Relaxed surfaces of Y2Zr2N3 (C2/m)

Miller indices refer to the conventional cell with roughly a = 11.5 Å, b = 3.4 Å, c = 5.8 Å, beta = 104.9°. A slab's termination, or an adsorbate's site, needn't be the most stable one. Unless it was free, the lattice is the bulk crystal's, which may come from another functional.

A (31-1) slab (9 N, 6 Y and 6 Zr atoms), relaxed in r2SCAN:
21
Lattice="6.6846 0 0 2.8095 6.624 0 0 0 20.5385" pbc="T T F"
Zr 1.305 1.821 7.741
N 0.014 0.018 7.828
N 6.479 3.309 7.808
Y 4.803 1.606 7.879
N 2.935 3.331 7.87
Y 4.674 4.997 7.88
Zr 8.118 4.888 8.081
Zr 6.35 3.344 10.172
Y 0.178 0.06 10.253
N 4.956 1.605 10.269
Y 3.049 3.151 10.285
N 4.708 4.924 10.262
N 8.014 4.911 10.276
Zr 6.371 6.49 10.367
Zr 4.603 4.946 12.458
Y 5.11 1.604 12.66
N 3.213 3.193 12.71
Y 8.047 4.837 12.659
N 3.102 6.503 12.669
N 6.243 6.526 12.73
Zr 1.922 1.389 12.797

A (31-1) slab with CO added as an adsorbate (1 C, 9 N, 1 O, 6 Y and 6 Zr atoms), relaxed in r2SCAN with the first 13 atoms held:
23
Lattice="6.6846 0 0 2.8095 6.624 0 0 0 20.5385" pbc="T T F"
Zr 1.305 1.821 6.491
N 0.014 0.018 6.578
Y 4.803 1.606 6.629
N 2.935 3.331 6.62
N 6.479 3.309 6.558
Y 4.674 4.997 6.63
Zr 8.118 4.888 6.831
Zr 6.35 3.344 8.922
Y 0.178 0.06 9.003
N 4.956 1.605 9.019
Y 3.049 3.151 9.035
N 4.708 4.924 9.012
N 8.014 4.911 9.026
Zr 6.38 6.526 9.083
C 6.602 3.163 11.047
Zr 4.665 4.937 11.161
N 3.121 6.48 11.397
N 6.179 6.514 11.418
Zr 1.781 1.469 11.54
Y 5.032 1.565 11.487
N 3.242 3.192 11.469
Y 8.12 4.831 11.467
O 6.883 2.876 12.408
